Relaxed surfaces of Al4Zn13Pt15 (P4mm)

Miller indices refer to the conventional cell with roughly a = 5.7 Å, c = 14.1 Å. A slab's termination, or an adsorbate's site, needn't be the most stable one. Unless it was free, the lattice is the bulk crystal's, which may come from another functional.

A (103) slab with O added as an adsorbate (8 Al, 1 O, 30 Pt and 26 Zn atoms), relaxed in RPBE with the first 34 atoms held:
65
Lattice="5.7896 0 0 0 22.5279 0 0 0 21.5625" pbc="T T F"
Zn 1.457 22.314 6.094
Zn 4.333 22.314 6.094
Pt 0 1.866 6.525
Pt 2.895 1.864 6.537
Pt 2.895 12.872 6.511
Pt 0 12.919 6.588
Zn 1.453 4.021 6.686
Zn 4.337 4.021 6.686
Al 1.475 14.966 6.678
Al 4.314 14.966 6.678
Pt 2.895 17.018 7.318
Pt 0 6.058 7.401
Pt 2.895 6.058 7.402
Zn 1.447 8.196 7.434
Zn 4.343 8.196 7.434
Pt 0 16.932 7.366
Zn 1.462 19.247 7.652
Zn 4.327 19.247 7.652
Pt 0 21.438 8.093
Pt 0 10.26 8.196
Pt 2.895 10.279 8.219
Pt 2.895 21.502 8.17
Zn 1.433 1.213 8.63
Zn 4.356 1.213 8.63
Al 1.46 12.454 8.6
Al 4.329 12.454 8.6
Pt 2.895 14.634 8.946
Pt 0 3.478 9.077
Pt 2.895 3.476 9.074
Zn 0 14.821 9.172
Zn 1.443 5.723 9.515
Zn 4.346 5.723 9.515
Zn 1.488 17.06 9.547
Zn 4.302 17.06 9.547
Pt 2.896 7.966 9.982
Pt 0 19.22 9.978
Pt 2.895 19.243 10.004
Pt 0.002 8.035 10.093
Al 1.456 10.107 10.332
Al 4.334 10.106 10.327
Zn 1.432 21.507 10.395
Zn 4.358 21.507 10.395
Pt 0 12.239 10.8
Pt 2.895 12.307 10.772
Pt 0 1.323 10.985
Pt 2.895 1.319 10.985
Zn 1.469 3.488 11.496
Zn 4.321 3.488 11.496
Pt 0 16.466 11.579
Pt 2.895 16.519 11.647
Pt 0.001 5.628 11.679
Zn 1.472 14.343 11.66
Zn 4.318 14.343 11.661
Pt 2.895 5.738 11.774
Zn 1.434 18.558 12.344
Zn 4.356 18.558 12.344
Al 1.409 7.758 12.37
Al 4.38 7.753 12.368
Pt 2.897 9.879 12.386
Pt 0 20.742 12.492
Pt 2.895 20.739 12.487
Zn 5.776 10.369 12.75
Zn 1.453 0.299 12.929
Zn 4.337 0.3 12.929
O 5.786 8.379 13.378

A (103) slab with O added as an adsorbate (8 Al, 1 O, 30 Pt and 26 Zn atoms), relaxed in RPBE with the first 34 atoms held:
65
Lattice="5.7896 0 0 0 22.5279 0 0 0 21.5625" pbc="T T F"
Zn 1.456 0.369 6.103
Zn 4.334 0.369 6.103
Zn 0 10.127 6.219
Pt 2.895 9.818 6.542
Pt 0 20.808 6.507
Pt 2.895 20.802 6.51
Zn 1.433 18.638 6.686
Zn 4.356 18.638 6.686
Al 1.489 7.704 6.826
Al 4.301 7.704 6.826
Pt 2.895 5.629 7.345
Pt 0 5.673 7.31
Zn 1.466 14.449 7.312
Zn 4.323 14.449 7.312
Pt 2.895 16.61 7.391
Pt 0 16.562 7.46
Zn 1.44 3.444 7.591
Zn 4.35 3.444 7.591
Pt 2.895 1.246 8.142
Pt 0 1.254 8.133
Pt 2.895 12.443 8.222
Pt 0 12.402 8.273
Al 1.46 10.242 8.635
Al 4.329 10.242 8.635
Zn 1.433 21.531 8.607
Zn 4.356 21.531 8.607
Pt 0 8.125 8.905
Pt 2.895 8.028 9.023
Pt 0 19.27 9.049
Pt 2.895 19.299 9.014
Zn 1.443 5.723 9.547
Zn 4.346 5.723 9.547
Zn 1.488 17.06 9.515
Zn 4.302 17.06 9.515
Zn 0 14.837 9.762
Pt 0 3.515 9.98
Pt 2.895 3.505 9.974
Pt 2.895 14.695 10.089
Zn 1.445 1.232 10.384
Zn 4.344 1.232 10.384
Al 1.486 12.535 10.409
Al 4.304 12.535 10.409
Pt 2.895 10.338 10.822
Pt 0 10.402 10.8
Pt 0 21.384 10.988
Pt 2.895 21.401 10.961
Zn 1.442 19.206 11.428
Zn 4.348 19.206 11.428
Pt 2.895 6.116 11.649
Zn 1.431 8.263 11.558
Zn 4.359 8.263 11.558
Pt 0 6.11 11.654
Pt 0 16.857 11.714
Pt 2.895 17.048 11.674
Zn 1.456 4.066 12.357
Zn 4.334 4.066 12.357
Pt 0 12.91 12.384
Pt 0 1.895 12.487
Pt 2.895 1.895 12.486
Pt 2.895 12.558 12.46
Al 1.497 14.958 12.548
Al 4.292 14.958 12.548
Zn 1.453 22.349 12.944
Zn 4.337 22.349 12.944
O 2.895 14.585 13.64

A (001) slab (4 Al, 15 Pt and 13 Zn atoms), relaxed in RPBE with the first 16 atoms held:
32
Lattice="5.7896 0 0 0 5.7896 0 0 0 26.8515" pbc="T T F"
Zn 1.459 1.459 5.895
Zn 4.33 1.459 5.895
Zn 1.459 4.33 5.895
Zn 4.33 4.33 5.895
Pt 0 0 7.563
Pt 2.895 0 7.584
Pt 0 2.895 7.584
Pt 2.895 2.895 7.621
Zn 1.433 1.433 9.408
Zn 4.356 1.433 9.408
Zn 1.433 4.356 9.408
Zn 4.356 4.356 9.408
Pt 0 0 11.206
Pt 2.895 0 11.195
Pt 0 2.895 11.195
Pt 2.895 2.895 11.191
Zn 1.437 1.437 12.965
Zn 4.352 1.437 12.965
Zn 1.437 4.352 12.965
Zn 4.352 4.352 12.965
Pt 2.895 0 14.803
Pt 0 2.895 14.803
Pt 2.895 2.895 14.802
Pt 0 0 15.038
Al 1.464 1.464 16.566
Al 4.326 1.464 16.566
Al 1.464 4.326 16.566
Al 4.326 4.326 16.566
Pt 2.895 0 18.105
Pt 0 2.895 18.105
Pt 2.895 2.895 18.134
Zn 0 0 18.624

A (001) slab (4 Al, 15 Pt and 13 Zn atoms), relaxed in RPBE with the first 16 atoms held:
32
Lattice="5.7896 0 0 0 5.7896 0 0 0 26.8515" pbc="T T F"
Zn 0 0 5.718
Pt 2.895 0 6.234
Pt 0 2.895 6.234
Pt 2.895 2.895 6.203
Al 1.458 1.458 7.773
Al 4.332 1.458 7.773
Al 1.458 4.332 7.773
Al 4.332 4.332 7.773
Pt 0 0 9.364
Pt 2.895 0 9.517
Pt 0 2.895 9.517
Pt 2.895 2.895 9.487
Zn 1.443 1.443 11.389
Zn 4.346 1.443 11.389
Zn 1.443 4.346 11.389
Zn 4.346 4.346 11.389
Pt 0 0 13.147
Pt 2.895 0 13.159
Pt 0 2.895 13.159
Pt 2.895 2.895 13.153
Zn 1.442 1.442 14.942
Zn 4.348 1.442 14.942
Zn 1.442 4.348 14.942
Zn 4.348 4.348 14.942
Pt 2.895 2.895 16.736
Pt 0 0 16.779
Pt 2.895 0 16.765
Pt 0 2.895 16.765
Zn 1.457 1.457 18.455
Zn 4.332 1.457 18.455
Zn 1.457 4.332 18.455
Zn 4.332 4.332 18.455

A (001) slab with C added as an adsorbate (8 Al, 1 C, 30 Pt and 26 Zn atoms), relaxed in RPBE with the first 32 atoms held:
65
Lattice="5.7896 5.7896 0 -5.7896 5.7896 0 0 0 26.8515" pbc="T T F"
Zn 0 0 5.718
Zn 0 5.79 5.718
Pt -2.895 2.895 6.203
Pt 0 2.895 6.234
Pt 2.895 2.895 6.203
Pt -2.895 5.79 6.234
Pt 2.895 5.79 6.234
Pt 0 8.684 6.234
Al -1.458 1.458 7.773
Al 1.458 1.458 7.773
Al -4.332 4.332 7.773
Al -1.458 4.332 7.773
Al 1.458 4.332 7.773
Al 4.332 4.332 7.773
Al -1.458 7.248 7.773
Al 1.458 7.248 7.773
Pt 0 0 9.364
Pt 0 5.79 9.364
Pt -2.895 2.895 9.487
Pt 0 2.895 9.517
Pt 2.895 2.895 9.487
Pt -2.895 5.79 9.517
Pt 2.895 5.79 9.517
Pt 0 8.684 9.517
Zn -1.443 1.443 11.389
Zn 1.443 1.443 11.389
Zn -4.346 4.346 11.389
Zn -1.443 4.346 11.389
Zn 1.443 4.346 11.389
Zn 4.346 4.346 11.389
Zn -1.443 7.233 11.389
Zn 1.443 7.233 11.389
Pt 0 0 13.115
Pt 0 5.79 13.115
Pt -2.895 2.895 13.243
Pt 0.005 2.895 13.159
Pt 2.895 2.895 13.157
Pt -2.895 5.795 13.159
Pt 2.895 5.784 13.159
Pt -0.005 8.684 13.159
Zn -1.387 1.387 14.939
Zn 1.429 1.429 14.946
Zn -4.402 4.402 14.939
Zn -1.387 4.402 14.939
Zn 1.429 4.36 14.946
Zn 4.36 4.36 14.946
Zn -1.429 7.219 14.946
Zn 1.387 7.177 14.939
Pt -2.895 2.895 16.534
Pt -0.019 2.895 16.704
Pt 2.895 2.895 16.67
Pt -2.895 5.771 16.704
Pt 2.895 5.808 16.704
Pt 0.019 8.684 16.704
Pt 0 0 16.972
Pt 0 5.79 16.972
Zn 1.495 1.495 18.421
Zn 1.495 4.295 18.421
Zn 4.295 4.295 18.421
Zn -1.495 7.285 18.421
Zn -1.486 1.486 18.511
Zn -4.303 4.303 18.511
Zn -1.486 4.303 18.511
Zn 1.486 7.276 18.511
C -2.895 2.895 18.996

A (001) slab with C added as an adsorbate (8 Al, 1 C, 30 Pt and 26 Zn atoms), relaxed in RPBE with the first 32 atoms held:
65
Lattice="5.7896 5.7896 0 -5.7896 5.7896 0 0 0 26.8515" pbc="T T F"
Zn -1.459 1.459 5.895
Zn 1.459 1.459 5.895
Zn -4.33 4.33 5.895
Zn -1.459 4.33 5.895
Zn 1.459 4.33 5.895
Zn 4.33 4.33 5.895
Zn -1.459 7.249 5.895
Zn 1.459 7.249 5.895
Pt 0 0 7.563
Pt -2.895 2.895 7.621
Pt 0 2.895 7.584
Pt 2.895 2.895 7.621
Pt -2.895 5.79 7.584
Pt 0 5.79 7.563
Pt 2.895 5.79 7.584
Pt 0 8.684 7.584
Zn -1.433 1.433 9.408
Zn 1.433 1.433 9.408
Zn -4.356 4.356 9.408
Zn -1.433 4.356 9.408
Zn 1.433 4.356 9.408
Zn 4.356 4.356 9.408
Zn -1.433 7.223 9.408
Zn 1.433 7.223 9.408
Pt 0 0 11.206
Pt -2.895 2.895 11.191
Pt 0 2.895 11.195
Pt 2.895 2.895 11.191
Pt -2.895 5.79 11.195
Pt 0 5.79 11.206
Pt 2.895 5.79 11.195
Pt 0 8.684 11.195
Zn -1.44 1.44 12.968
Zn -4.351 4.351 12.968
Zn -1.439 4.356 12.97
Zn 1.435 4.354 12.96
Zn -4.352 7.222 12.967
Zn -1.432 7.221 12.968
Zn 1.434 7.229 12.97
Zn -1.433 10.141 12.967
Pt 0.006 2.909 14.791
Pt -2.88 5.794 14.807
Pt 2.881 5.783 14.791
Pt -2.888 8.677 14.818
Pt -0.005 8.669 14.808
Pt -2.903 2.903 14.85
Pt -5.775 5.775 15.034
Pt -0.009 5.798 15.088
Al -1.456 1.456 16.432
Al 1.463 4.326 16.547
Al -4.334 4.334 16.554
Al -1.459 4.328 16.608
Al -4.32 7.249 16.558
Al -1.458 7.247 16.649
Al 1.462 7.248 16.608
Al -1.46 10.11 16.558
Pt 2.849 2.94 18.139
Pt -2.947 5.769 18.132
Pt 0.02 8.736 18.132
Pt -0.023 2.79 18.211
Pt 2.999 5.812 18.211
Pt -2.88 2.879 18.268
Zn 0.082 5.708 18.605
C -1.462 1.461 18.846
Zn -5.676 5.675 18.777

A (001) slab with O added as an adsorbate (8 Al, 1 O, 30 Pt and 26 Zn atoms), relaxed in RPBE with the first 32 atoms held:
65
Lattice="5.7896 5.7896 0 -5.7896 5.7896 0 0 0 26.8515" pbc="T T F"
Zn -1.459 1.459 5.895
Zn 1.459 1.459 5.895
Zn -4.33 4.33 5.895
Zn -1.459 4.33 5.895
Zn 1.459 4.33 5.895
Zn 4.33 4.33 5.895
Zn -1.459 7.249 5.895
Zn 1.459 7.249 5.895
Pt 0 0 7.563
Pt -2.895 2.895 7.621
Pt 0 2.895 7.584
Pt 2.895 2.895 7.621
Pt -2.895 5.79 7.584
Pt 0 5.79 7.563
Pt 2.895 5.79 7.584
Pt 0 8.684 7.584
Zn -1.433 1.433 9.408
Zn 1.433 1.433 9.408
Zn -4.356 4.356 9.408
Zn -1.433 4.356 9.408
Zn 1.433 4.356 9.408
Zn 4.356 4.356 9.408
Zn -1.433 7.223 9.408
Zn 1.433 7.223 9.408
Pt 0 0 11.206
Pt -2.895 2.895 11.191
Pt 0 2.895 11.195
Pt 2.895 2.895 11.191
Pt -2.895 5.79 11.195
Pt 0 5.79 11.206
Pt 2.895 5.79 11.195
Pt 0 8.684 11.195
Zn -1.445 1.447 12.969
Zn 1.439 1.44 12.962
Zn 1.448 4.343 12.959
Zn 4.343 4.344 12.969
Zn -4.353 4.354 12.955
Zn -1.438 4.352 12.972
Zn -1.441 7.223 12.973
Zn 1.448 7.231 12.96
Pt -2.911 2.918 14.799
Pt 0.02 2.876 14.846
Pt 2.912 5.779 14.84
Pt -2.897 8.664 14.812
Pt 0.011 8.706 14.826
Pt -2.963 5.787 14.913
Pt 0.026 5.787 14.935
Pt 0.001 11.57 14.986
Al -1.47 1.506 16.485
Al 1.5 4.3 16.533
Al -1.462 4.355 16.48
Al -1.453 7.224 16.483
Al 1.483 7.261 16.513
Al -1.427 10.085 16.586
Al -4.362 4.37 16.816
Al -4.333 7.201 16.776
O -4.503 5.795 17.962
Pt -2.822 2.895 18.141
Pt -0.018 3.043 18.115
Pt 2.892 5.788 18.075
Pt 0.004 8.472 18.11
Pt -2.814 8.661 18.156
Pt -2.103 5.778 18.4
Zn 0.36 5.764 18.769
Zn 5.278 6.26 18.881

A (001) slab with O added as an adsorbate (8 Al, 1 O, 30 Pt and 26 Zn atoms), relaxed in RPBE with the first 32 atoms held:
65
Lattice="5.7896 5.7896 0 -5.7896 5.7896 0 0 0 26.8515" pbc="T T F"
Zn 0 0 5.718
Zn 0 5.79 5.718
Pt -2.895 2.895 6.203
Pt 0 2.895 6.234
Pt 2.895 2.895 6.203
Pt -2.895 5.79 6.234
Pt 2.895 5.79 6.234
Pt 0 8.684 6.234
Al -1.458 1.458 7.773
Al 1.458 1.458 7.773
Al -4.332 4.332 7.773
Al -1.458 4.332 7.773
Al 1.458 4.332 7.773
Al 4.332 4.332 7.773
Al -1.458 7.248 7.773
Al 1.458 7.248 7.773
Pt 0 0 9.364
Pt 0 5.79 9.364
Pt -2.895 2.895 9.487
Pt 0 2.895 9.517
Pt 2.895 2.895 9.487
Pt -2.895 5.79 9.517
Pt 2.895 5.79 9.517
Pt 0 8.684 9.517
Zn -1.443 1.443 11.389
Zn 1.443 1.443 11.389
Zn -4.346 4.346 11.389
Zn -1.443 4.346 11.389
Zn 1.443 4.346 11.389
Zn 4.346 4.346 11.389
Zn -1.443 7.233 11.389
Zn 1.443 7.233 11.389
Pt 0 0 13.128
Pt 2.895 2.895 13.148
Pt 0 5.79 13.128
Pt -2.895 2.895 13.161
Pt 0.002 2.895 13.166
Pt -2.895 5.792 13.166
Pt 2.895 5.787 13.166
Pt -0.002 8.684 13.166
Zn -1.386 1.386 14.935
Zn -4.404 4.404 14.935
Zn -1.386 4.404 14.935
Zn 1.386 7.176 14.935
Zn 1.432 1.432 14.957
Zn 1.432 4.357 14.957
Zn 4.357 4.357 14.957
Zn -1.432 7.222 14.957
Pt -2.895 2.895 16.438
Pt 2.895 2.895 16.655
Pt -0.019 2.895 16.773
Pt -2.895 5.771 16.773
Pt 2.895 5.808 16.773
Pt 0.019 8.684 16.773
Pt 0 0 16.943
Pt 0 5.79 16.943
Zn -1.54 1.54 18.462
Zn 1.495 1.495 18.45
Zn -4.25 4.25 18.462
Zn -1.54 4.25 18.462
Zn 1.495 4.294 18.45
Zn 4.294 4.294 18.45
Zn -1.495 7.285 18.45
Zn 1.54 7.33 18.462
O -2.895 2.895 19.443

A (001) slab with O added as an adsorbate (8 Al, 1 O, 30 Pt and 26 Zn atoms), relaxed in RPBE with the first 32 atoms held:
65
Lattice="5.7896 5.7896 0 -5.7896 5.7896 0 0 0 26.8515" pbc="T T F"
Zn 0 0 5.718
Zn 0 5.79 5.718
Pt -2.895 2.895 6.203
Pt 0 2.895 6.234
Pt 2.895 2.895 6.203
Pt -2.895 5.79 6.234
Pt 2.895 5.79 6.234
Pt 0 8.684 6.234
Al -1.458 1.458 7.773
Al 1.458 1.458 7.773
Al -4.332 4.332 7.773
Al -1.458 4.332 7.773
Al 1.458 4.332 7.773
Al 4.332 4.332 7.773
Al -1.458 7.248 7.773
Al 1.458 7.248 7.773
Pt 0 0 9.364
Pt 0 5.79 9.364
Pt -2.895 2.895 9.487
Pt 0 2.895 9.517
Pt 2.895 2.895 9.487
Pt -2.895 5.79 9.517
Pt 2.895 5.79 9.517
Pt 0 8.684 9.517
Zn -1.443 1.443 11.389
Zn 1.443 1.443 11.389
Zn -4.346 4.346 11.389
Zn -1.443 4.346 11.389
Zn 1.443 4.346 11.389
Zn 4.346 4.346 11.389
Zn -1.443 7.233 11.389
Zn 1.443 7.233 11.389
Pt 0.001 0.001 13.133
Pt -0.001 5.788 13.137
Pt 2.893 8.683 13.149
Pt -0.004 2.898 13.169
Pt 2.899 2.899 13.158
Pt -2.891 5.785 13.169
Pt 2.889 5.791 13.164
Pt 0.001 8.679 13.164
Zn 1.421 1.421 14.914
Zn 4.388 4.388 14.93
Zn -1.43 4.359 14.966
Zn 1.386 4.409 14.955
Zn -1.38 7.176 14.955
Zn 1.424 7.214 14.973
Zn 4.336 7.225 14.95
Zn 1.436 10.125 14.95
Pt 2.902 2.902 16.48
Pt 2.891 8.681 16.67
Pt 0.029 0.029 16.772
Pt 0.027 2.911 16.768
Pt -2.879 5.817 16.768
Pt 2.866 5.765 16.806
Pt -0.025 8.655 16.806
Pt -0.007 5.782 17.069
Zn -1.474 1.473 18.42
Zn -4.316 4.315 18.42
Zn 4.389 4.389 18.395
Zn 1.378 1.378 18.535
Zn 1.638 4.124 18.526
Zn -1.517 4.272 18.464
Zn 1.509 7.298 18.482
Zn -1.666 7.428 18.526
O 2.562 2.562 19.551

A (001) slab (8 Al, 30 Pt and 26 Zn atoms), relaxed in RPBE with the first 32 atoms held:
64
Lattice="5.7896 5.7896 0 -5.7896 5.7896 0 0 0 26.8515" pbc="T T F"
Zn -1.459 1.459 5.895
Zn 1.459 1.459 5.895
Zn -4.33 4.33 5.895
Zn -1.459 4.33 5.895
Zn 1.459 4.33 5.895
Zn 4.33 4.33 5.895
Zn -1.459 7.249 5.895
Zn 1.459 7.249 5.895
Pt 0 0 7.563
Pt -2.895 2.895 7.621
Pt 0 2.895 7.584
Pt 2.895 2.895 7.621
Pt -2.895 5.79 7.584
Pt 0 5.79 7.563
Pt 2.895 5.79 7.584
Pt 0 8.684 7.584
Zn -1.433 1.433 9.408
Zn 1.433 1.433 9.408
Zn -4.356 4.356 9.408
Zn -1.433 4.356 9.408
Zn 1.433 4.356 9.408
Zn 4.356 4.356 9.408
Zn -1.433 7.223 9.408
Zn 1.433 7.223 9.408
Pt 0 0 11.206
Pt -2.895 2.895 11.191
Pt 0 2.895 11.195
Pt 2.895 2.895 11.191
Pt -2.895 5.79 11.195
Pt 0 5.79 11.206
Pt 2.895 5.79 11.195
Pt 0 8.684 11.195
Zn 1.435 1.436 12.97
Zn -1.436 4.354 12.971
Zn 1.434 4.354 12.971
Zn 4.353 4.354 12.971
Zn -1.436 7.225 12.971
Zn 1.434 7.225 12.971
Zn 4.353 7.225 12.97
Zn 1.434 10.143 12.97
Pt -0.002 2.895 14.806
Pt 2.892 2.895 14.806
Pt -2.897 5.789 14.806
Pt 2.892 5.789 14.806
Pt -0.002 8.684 14.809
Pt 2.893 8.684 14.806
Pt -0.003 5.789 15.054
Pt 5.786 5.79 15.052
Al 1.461 1.464 16.572
Al -1.468 4.325 16.572
Al 1.463 4.325 16.573
Al 4.323 4.325 16.572
Al -1.468 7.254 16.572
Al 1.463 7.253 16.573
Al 4.323 7.255 16.571
Al 1.461 10.115 16.572
Pt -0.003 2.896 18.114
Pt 2.892 2.894 18.142
Pt -2.9 5.789 18.114
Pt 2.896 5.789 18.114
Pt -0.003 8.683 18.114
Pt 2.892 8.684 18.142
Zn -0.003 5.791 18.647
Zn 5.784 5.791 18.647
